Relaxed crystal structures

In24WAs7Te24 (Cm), relaxed in r2SCAN+rVV10:
{"group": "Cm", "cell": {"a": 14.948, "b": 17.41, "c": 15.046, "beta": 109.3}, "sites": [["In", "2a", 0, 0, 0], ["In", "2a", 0.0164, 0, 0.5031], ["In", "2a", 0.2426, 0, 0.7945], ["In", "2a", 0.4631, 0, 0.0093], ["In", "2a", 0.5174, 0, 0.5039], ["In", "2a", 0.7536, 0, 0.74], ["In", "4b", 0.0039, 0.3792, 0.2446], ["In", "4b", 0.005, 0.1261, 0.2515], ["In", "4b", 0.0184, 0.2494, 0.5109], ["In", "4b", 0.0327, 0.2363, 0.9989], ["In", "4b", 0.2523, 0.3766, 0.4883], ["In", "4b", 0.2554, 0.2549, 0.7383], ["In", "4b", 0.2569, 0.1218, 0.5099], ["In", "4b", 0.2622, 0.3802, 0.0065], ["In", "4b", 0.3149, 0.1448, 0.97], ["W", "2a", 0.2649, 0, 0.9949], ["As", "2a", 0.8159, 0, 0.9296], ["As", "4b", 0.0665, 0.3735, 0.4319], ["As", "4b", 0.0714, 0.1259, 0.4378], ["As", "4b", 0.3439, 0.2798, 0.9231], ["Te", "2a", 0.051, 0, 0.6904], ["Te", "2a", 0.0942, 0, 0.195], ["Te", "2a", 0.316, 0, 0.4175], ["Te", "2a", 0.562, 0, 0.6951], ["Te", "2a", 0.6025, 0, 0.1921], ["Te", "2a", 0.8164, 0, 0.4039], ["Te", "4b", 0.0609, 0.3799, 0.9243], ["Te", "4b", 0.0645, 0.2551, 0.7025], ["Te", "4b", 0.0976, 0.1049, 0.9198], ["Te", "4b", 0.0983, 0.2492, 0.1967], ["Te", "4b", 0.3087, 0.1088, 0.1534], ["Te", "4b", 0.3127, 0.3644, 0.1972], ["Te", "4b", 0.3187, 0.2442, 0.4195], ["Te", "4b", 0.3383, 0.1165, 0.7059], ["Te", "4b", 0.3488, 0.377, 0.683]]}

MnIn24As7Te24 (P1), relaxed in r2SCAN+rVV10:
{"group": "P1", "cell": {"a": 15.119, "b": 11.474, "c": 11.526, "alpha": 81.06, "beta": 102.35, "gamma": 77.53}, "sites": [["In", "1a", 0.5013, 0.3743, 0.8757], ["In", "1a", 0.758, 0.136, 0.1126], ["In", "1a", 0.992, 0.9425, 0.3104], ["In", "1a", 0.5065, 0.8705, 0.3789], ["In", "1a", 0.7469, 0.6359, 0.6139], ["In", "1a", 1.0006, 0.3815, 0.8658], ["In", "1a", 0.006, 0.7497, 0.7391], ["In", "1a", 0.2476, 0.5136, 0.987], ["In", "1a", 0.5016, 0.2592, 0.2391], ["In", "1a", 0.012, 0.2368, 0.2999], ["In", "1a", 0.2523, 0.0051, 0.4931], ["In", "1a", 0.5001, 0.7563, 0.7422], ["In", "1a", 0.5082, 0.1215, 0.6291], ["In", "1a", 0.7467, 0.8832, 0.8625], ["In", "1a", 0.9976, 0.6196, 0.1194], ["In", "1a", 0.5077, 0.6211, 0.1283], ["In", "1a", 0.747, 0.3873, 0.3653], ["In", "1a", 0.9979, 0.1313, 0.6276], ["In", "1a", 0.0065, 0.5146, 0.5025], ["In", "1a", 0.2478, 0.2622, 0.7358], ["In", "1a", 0.5015, 0.0105, 0.9904], ["In", "1a", 0.0051, 0.9593, 0.0138], ["In", "1a", 0.2502, 0.7583, 0.2423], ["In", "1a", 0.4995, 0.5084, 0.4923], ["Mn", "1a", 0.9414, 0.145, 0.114], ["As", "1a", 0.9338, 0.57, 0.6817], ["As", "1a", 0.4342, 0.446, 0.0548], ["As", "1a", 0.438, 0.9428, 0.5578], ["As", "1a", 0.9327, 0.797, 0.9228], ["As", "1a", 0.9328, 0.3309, 0.4541], ["As", "1a", 0.4343, 0.1947, 0.8036], ["As", "1a", 0.4364, 0.6928, 0.3057], ["Te", "1a", 0.6967, 0.8263, 0.42], ["Te", "1a", 0.6965, 0.92, 0.081], ["Te", "1a", 0.9219, 0.7137, 0.2981], ["Te", "1a", 0.6909, 0.3301, 0.9145], ["Te", "1a", 0.694, 0.4161, 0.5839], ["Te", "1a", 0.9168, 0.1891, 0.8202], ["Te", "1a", 0.1969, 0.2009, 0.3011], ["Te", "1a", 0.1956, 0.294, 0.9546], ["Te", "1a", 0.4176, 0.0718, 0.1775], ["Te", "1a", 0.1968, 0.7061, 0.7944], ["Te", "1a", 0.1807, 0.8042, 0.4448], ["Te", "1a", 0.4112, 0.576, 0.6735], ["Te", "1a", 0.6981, 0.5782, 0.1719], ["Te", "1a", 0.6945, 0.6635, 0.8335], ["Te", "1a", 0.9181, 0.4217, 0.0604], ["Te", "1a", 0.6986, 0.0737, 0.6687], ["Te", "1a", 0.6966, 0.168, 0.3283], ["Te", "1a", 0.9213, 0.9515, 0.5371], ["Te", "1a", 0.192, 0.9506, 0.0471], ["Te", "1a", 0.1945, 0.0438, 0.7082], ["Te", "1a", 0.4175, 0.8228, 0.9288], ["Te", "1a", 0.1971, 0.4548, 0.5433], ["Te", "1a", 0.1944, 0.5404, 0.2049], ["Te", "1a", 0.4178, 0.3205, 0.4269]]}

FeIn24As7Te24 (Cm), relaxed in r2SCAN+rVV10:
{"group": "Cm", "cell": {"a": 15.295, "b": 17.165, "c": 15.312, "beta": 111.6}, "sites": [["In", "2a", 0.0253, 0, 0.0253], ["In", "2a", 0.5, 0, 0], ["In", "4b", 0.0031, 0.2521, -0.0016], ["In", "4b", 0.2416, 0.106, 0.5015], ["In", "4b", 0.2357, 0.3716, 0.4898], ["In", "2a", 0.2935, 0, 0.2423], ["In", "2a", 0.7338, 0, 0.242], ["In", "4b", 0.2407, 0.2451, 0.2454], ["In", "4b", 0.4744, 0.1231, 0.7412], ["In", "4b", 0.4808, 0.3795, 0.746], ["In", "2a", 0.4237, 0, 0.4565], ["In", "2a", 0.9746, 0, 0.4937], ["In", "4b", 0.4742, 0.2483, 0.498], ["In", "4b", 0.2386, 0.1271, 0.9824], ["In", "4b", 0.24, 0.3743, 0.9962], ["Fe", "2a", 0.2387, 0, 0.379], ["As", "2a", 0.7909, 0, 0.4271], ["As", "4b", 0.2904, 0.2406, 0.4314], ["As", "4b", 0.0555, 0.1235, 0.9334], ["As", "4b", 0.0548, 0.3774, 0.928], ["Te", "2a", 0.0925, 0, 0.2276], ["Te", "2a", 0.5438, 0, 0.1892], ["Te", "4b", 0.0499, 0.2377, 0.1873], ["Te", "4b", 0.2853, 0.1459, 0.6871], ["Te", "4b", 0.2873, 0.3955, 0.6839], ["Te", "2a", 0.0746, 0, 0.6897], ["Te", "2a", 0.5407, 0, 0.6604], ["Te", "4b", 0.0673, 0.2493, 0.6947], ["Te", "4b", 0.3429, 0.1376, 0.1748], ["Te", "4b", 0.3276, 0.3751, 0.192], ["Te", "2a", 0.3001, 0, 0.9022], ["Te", "2a", 0.821, 0, 0.9329], ["Te", "4b", 0.3018, 0.2551, 0.9053], ["Te", "4b", 0.037, 0.1274, 0.4186], ["Te", "4b", 0.0363, 0.3751, 0.4155]]}

In24OsAs7Te24 (Cm), relaxed in r2SCAN+rVV10:
{"group": "Cm", "cell": {"a": 15.201, "b": 17.27, "c": 15.234, "beta": 110.01}, "sites": [["In", "2a", 0, 0, 0], ["In", "2a", 0.0129, 0, 0.5044], ["In", "2a", 0.2479, 0, 0.7559], ["In", "2a", 0.493, 0, 0.0004], ["In", "2a", 0.5134, 0, 0.5064], ["In", "2a", 0.7488, 0, 0.7518], ["In", "4b", 0.0002, 0.1254, 0.2492], ["In", "4b", 0.0134, 0.2497, 0.5063], ["In", "4b", 0.2491, 0.2494, 0.7521], ["In", "4b", 0.2508, 0.1252, 0.5025], ["In", "4b", 0.2511, 0.3752, 0.5032], ["In", "4b", 0.2626, 0.3747, 0.0064], ["In", "4b", 0.265, 0.1228, 0.0088], ["In", "4b", 0.4993, 0.2492, 0.9995], ["In", "4b", 0.4998, 0.1237, 0.2504], ["Os", "2a", 0.3127, 0, 0.9383], ["As", "2a", 0.8162, 0, 0.9375], ["As", "4b", 0.0668, 0.1252, 0.4353], ["As", "4b", 0.0671, 0.3749, 0.4368], ["As", "4b", 0.3157, 0.2497, 0.9377], ["Te", "2a", 0.0547, 0, 0.6933], ["Te", "2a", 0.0919, 0, 0.1952], ["Te", "2a", 0.3134, 0, 0.4194], ["Te", "2a", 0.5576, 0, 0.6967], ["Te", "2a", 0.5928, 0, 0.1966], ["Te", "2a", 0.8126, 0, 0.4188], ["Te", "4b", 0.0577, 0.25, 0.6965], ["Te", "4b", 0.0629, 0.1254, 0.9196], ["Te", "4b", 0.0645, 0.3755, 0.9197], ["Te", "4b", 0.0908, 0.2508, 0.1949], ["Te", "4b", 0.3095, 0.1289, 0.2003], ["Te", "4b", 0.3095, 0.3761, 0.1975], ["Te", "4b", 0.3134, 0.2505, 0.4194], ["Te", "4b", 0.34, 0.1248, 0.6964], ["Te", "4b", 0.341, 0.3749, 0.6978]]}

CoIn24As7Te24 (P1), relaxed in r2SCAN+rVV10:
{"group": "P1", "cell": {"a": 15.065, "b": 11.66, "c": 11.419, "alpha": 81.62, "beta": 103.95, "gamma": 78.66}, "sites": [["In", "1a", 0.5013, 0.3743, 0.8757], ["In", "1a", 0.7816, 0.1564, 0.1291], ["In", "1a", 0.9952, 0.8831, 0.3284], ["In", "1a", 0.4945, 0.8774, 0.3712], ["In", "1a", 0.7353, 0.6431, 0.61], ["In", "1a", 0.989, 0.3852, 0.8587], ["In", "1a", -0.0041, 0.7576, 0.7409], ["In", "1a", 0.2389, 0.51, 0.9758], ["In", "1a", 0.4928, 0.2627, 0.2325], ["In", "1a", -0.064, 0.2941, 0.2443], ["In", "1a", 0.226, 0.0055, 0.4698], ["In", "1a", 0.481, 0.7713, 0.7248], ["In", "1a", 0.4936, 0.1274, 0.6199], ["In", "1a", 0.7365, 0.8996, 0.8591], ["In", "1a", 0.9897, 0.6411, 0.1021], ["In", "1a", 0.4972, 0.6255, 0.1195], ["In", "1a", 0.7256, 0.3983, 0.3692], ["In", "1a", 0.9865, 0.1348, 0.6108], ["In", "1a", -0.0017, 0.5108, 0.5051], ["In", "1a", 0.2415, 0.2568, 0.7321], ["In", "1a", 0.5033, 0.0155, 0.99], ["In", "1a", 0.0053, 0.9838, 0.0107], ["In", "1a", 0.2441, 0.752, 0.2312], ["In", "1a", 0.485, 0.5135, 0.4868], ["Co", "1a", 0.973, 0.0878, 0.1903], ["As", "1a", 0.924, 0.5766, 0.6794], ["As", "1a", 0.4261, 0.4474, 0.0479], ["As", "1a", 0.415, 0.9562, 0.5384], ["As", "1a", 0.924, 0.8254, 0.9177], ["As", "1a", 0.9123, 0.3392, 0.4503], ["As", "1a", 0.4289, 0.1969, 0.8014], ["As", "1a", 0.4297, 0.6942, 0.2997], ["Te", "1a", 0.686, 0.8307, 0.4158], ["Te", "1a", 0.7006, 0.9439, 0.0829], ["Te", "1a", 0.9066, 0.6948, 0.2916], ["Te", "1a", 0.6913, 0.3314, 0.9181], ["Te", "1a", 0.6796, 0.425, 0.5898], ["Te", "1a", 0.9104, 0.1896, 0.8085], ["Te", "1a", 0.1232, 0.1731, 0.2537], ["Te", "1a", 0.1849, 0.2924, 0.9477], ["Te", "1a", 0.4088, 0.0754, 0.168], ["Te", "1a", 0.1871, 0.6957, 0.7791], ["Te", "1a", 0.189, 0.7782, 0.4485], ["Te", "1a", 0.4046, 0.5736, 0.6747], ["Te", "1a", 0.6887, 0.5802, 0.1716], ["Te", "1a", 0.6766, 0.6864, 0.8235], ["Te", "1a", 0.8943, 0.4696, 0.0275], ["Te", "1a", 0.6844, 0.0812, 0.6583], ["Te", "1a", 0.6876, 0.178, 0.3254], ["Te", "1a", 0.9127, 0.9478, 0.5261], ["Te", "1a", 0.1937, 0.9304, 0.0278], ["Te", "1a", 0.1831, 0.0433, 0.6934], ["Te", "1a", 0.4134, 0.8313, 0.924], ["Te", "1a", 0.186, 0.434, 0.5261], ["Te", "1a", 0.1836, 0.5392, 0.1932], ["Te", "1a", 0.4055, 0.3237, 0.4164]]}

In24RuAs7Te24 (Cm), relaxed in r2SCAN+rVV10:
{"group": "Cm", "cell": {"a": 15.184, "b": 17.271, "c": 15.235, "beta": 109.98}, "sites": [["In", "2a", 0, 0, 0], ["In", "2a", 0.012, 0, 0.504], ["In", "2a", 0.2487, 0, 0.754], ["In", "2a", 0.4821, 0, 0.9975], ["In", "2a", 0.5131, 0, 0.5065], ["In", "2a", 0.7485, 0, 0.7519], ["In", "4b", 0.0002, 0.3767, 0.2505], ["In", "4b", 0.013, 0.2498, 0.5061], ["In", "4b", 0.2487, 0.2495, 0.752], ["In", "4b", 0.2501, 0.1252, 0.502], ["In", "4b", 0.2508, 0.3753, 0.5033], ["In", "4b", 0.2605, 0.3755, 0.0061], ["In", "4b", 0.2665, 0.1243, 0.01], ["In", "4b", 0.4992, 0.2494, 0.9993], ["In", "4b", 0.4993, 0.3746, 0.2488], ["Ru", "2a", 0.3032, 0, 0.9354], ["As", "2a", 0.8159, 0, 0.9375], ["As", "4b", 0.066, 0.1252, 0.4349], ["As", "4b", 0.0668, 0.375, 0.4368], ["As", "4b", 0.3153, 0.2508, 0.9376], ["Te", "2a", 0.055, 0, 0.6932], ["Te", "2a", 0.0914, 0, 0.1952], ["Te", "2a", 0.313, 0, 0.4193], ["Te", "2a", 0.5572, 0, 0.6968], ["Te", "2a", 0.5905, 0, 0.1933], ["Te", "2a", 0.8116, 0, 0.4182], ["Te", "4b", 0.0572, 0.2499, 0.6963], ["Te", "4b", 0.0624, 0.3767, 0.9204], ["Te", "4b", 0.0635, 0.1253, 0.9198], ["Te", "4b", 0.0903, 0.2506, 0.1947], ["Te", "4b", 0.3085, 0.3763, 0.1973], ["Te", "4b", 0.3095, 0.129, 0.2008], ["Te", "4b", 0.3129, 0.2506, 0.4192], ["Te", "4b", 0.3402, 0.1253, 0.6959], ["Te", "4b", 0.3409, 0.375, 0.6978]]}

CuIn24As7Te24 (P1), relaxed in r2SCAN+rVV10:
{"group": "P1", "cell": {"a": 15.078, "b": 11.669, "c": 11.377, "alpha": 81.51, "beta": 104.04, "gamma": 78.82}, "sites": [["In", "1a", 0.5013, 0.3743, 0.8757], ["In", "1a", 0.7787, 0.1589, 0.1298], ["In", "1a", 0.9988, 0.884, 0.3211], ["In", "1a", 0.4963, 0.8769, 0.372], ["In", "1a", 0.7372, 0.6428, 0.6113], ["In", "1a", 0.9901, 0.3834, 0.8611], ["In", "1a", -0.0028, 0.7589, 0.7405], ["In", "1a", 0.24, 0.51, 0.9754], ["In", "1a", 0.4935, 0.2626, 0.2332], ["In", "1a", -0.056, 0.2938, 0.2512], ["In", "1a", 0.2272, 0.0047, 0.4692], ["In", "1a", 0.4828, 0.7708, 0.7258], ["In", "1a", 0.495, 0.1267, 0.6204], ["In", "1a", 0.7392, 0.8993, 0.8606], ["In", "1a", 0.9904, 0.6403, 0.1008], ["In", "1a", 0.4996, 0.6246, 0.1201], ["In", "1a", 0.7278, 0.3978, 0.3702], ["In", "1a", 0.9879, 0.1325, 0.6153], ["In", "1a", -0.0006, 0.5117, 0.5067], ["In", "1a", 0.2425, 0.2564, 0.7317], ["In", "1a", 0.5046, 0.0152, 0.9907], ["In", "1a", 0.0103, 0.9792, 0.0256], ["In", "1a", 0.2479, 0.7485, 0.2321], ["In", "1a", 0.4881, 0.5118, 0.4888], ["Cu", "1a", 0.964, 0.0922, 0.1902], ["As", "1a", 0.9257, 0.5764, 0.682], ["As", "1a", 0.427, 0.4476, 0.0484], ["As", "1a", 0.4162, 0.9558, 0.5386], ["As", "1a", 0.9265, 0.8272, 0.9187], ["As", "1a", 0.9143, 0.338, 0.4549], ["As", "1a", 0.4297, 0.1965, 0.8015], ["As", "1a", 0.433, 0.6924, 0.3012], ["Te", "1a", 0.6876, 0.8312, 0.4171], ["Te", "1a", 0.7016, 0.9446, 0.0841], ["Te", "1a", 0.9083, 0.6953, 0.2912], ["Te", "1a", 0.691, 0.3337, 0.9185], ["Te", "1a", 0.6825, 0.424, 0.592], ["Te", "1a", 0.9143, 0.1843, 0.8168], ["Te", "1a", 0.1224, 0.1676, 0.2496], ["Te", "1a", 0.1863, 0.2924, 0.9478], ["Te", "1a", 0.41, 0.075, 0.1685], ["Te", "1a", 0.1883, 0.6966, 0.7789], ["Te", "1a", 0.1903, 0.7776, 0.4477], ["Te", "1a", 0.4056, 0.574, 0.6743], ["Te", "1a", 0.6908, 0.5804, 0.1727], ["Te", "1a", 0.6783, 0.6867, 0.825], ["Te", "1a", 0.8955, 0.467, 0.0303], ["Te", "1a", 0.6856, 0.0822, 0.6598], ["Te", "1a", 0.688, 0.178, 0.3277], ["Te", "1a", 0.916, 0.9478, 0.5216], ["Te", "1a", 0.196, 0.9296, 0.0302], ["Te", "1a", 0.1848, 0.0427, 0.6936], ["Te", "1a", 0.4149, 0.8307, 0.9249], ["Te", "1a", 0.1864, 0.4343, 0.5254], ["Te", "1a", 0.1843, 0.5379, 0.1931], ["Te", "1a", 0.4065, 0.3238, 0.4174]]}

In24MoAs7Te24 (Cm), relaxed in r2SCAN+rVV10:
{"group": "Cm", "cell": {"a": 14.946, "b": 17.419, "c": 15.042, "beta": 109.31}, "sites": [["In", "2a", 0, 0, 0], ["In", "2a", 0.0147, 0, 0.5034], ["In", "2a", 0.2418, 0, 0.7948], ["In", "2a", 0.4591, 0, 0.0076], ["In", "2a", 0.5156, 0, 0.5038], ["In", "2a", 0.752, 0, 0.7402], ["In", "4b", 0.0025, 0.379, 0.2445], ["In", "4b", 0.0026, 0.1261, 0.251], ["In", "4b", 0.0161, 0.2494, 0.5101], ["In", "4b", 0.028, 0.2375, 0.9979], ["In", "4b", 0.2506, 0.3765, 0.4884], ["In", "4b", 0.253, 0.2546, 0.7378], ["In", "4b", 0.2548, 0.1218, 0.5093], ["In", "4b", 0.2597, 0.3807, 0.006], ["In", "4b", 0.3098, 0.1446, 0.9719], ["Mo", "2a", 0.2612, 0, 0.9958], ["As", "2a", 0.8154, 0, 0.9298], ["As", "4b", 0.0647, 0.3736, 0.4317], ["As", "4b", 0.0693, 0.1258, 0.4374], ["As", "4b", 0.3396, 0.2787, 0.9228], ["Te", "2a", 0.0498, 0, 0.6911], ["Te", "2a", 0.0923, 0, 0.1953], ["Te", "2a", 0.3142, 0, 0.4173], ["Te", "2a", 0.5604, 0, 0.695], ["Te", "2a", 0.5995, 0, 0.1906], ["Te", "2a", 0.8145, 0, 0.404], ["Te", "4b", 0.0583, 0.3804, 0.9237], ["Te", "4b", 0.062, 0.2553, 0.7015], ["Te", "4b", 0.0926, 0.1074, 0.9181], ["Te", "4b", 0.096, 0.249, 0.1958], ["Te", "4b", 0.3072, 0.1094, 0.1557], ["Te", "4b", 0.3103, 0.3647, 0.1967], ["Te", "4b", 0.3164, 0.2443, 0.4188], ["Te", "4b", 0.3365, 0.1165, 0.7054], ["Te", "4b", 0.3469, 0.3768, 0.6832]]}

In3AsTe3 (Cm), relaxed in HSEsol:
{"group": "Cm", "cell": {"a": 14.355, "b": 4.317, "c": 7.51, "beta": 99.52}, "sites": [["In", "2a", 0, 0, 0], ["In", "2a", 0.2427, 0, 0.7729], ["In", "2a", 0.4943, 0, 0.5193], ["As", "2a", 0.4296, 0, 0.824], ["Te", "2a", 0.1903, 0, 0.1021], ["Te", "2a", 0.6895, 0, 0.5342], ["Te", "2a", 0.9115, 0, 0.3125]]}
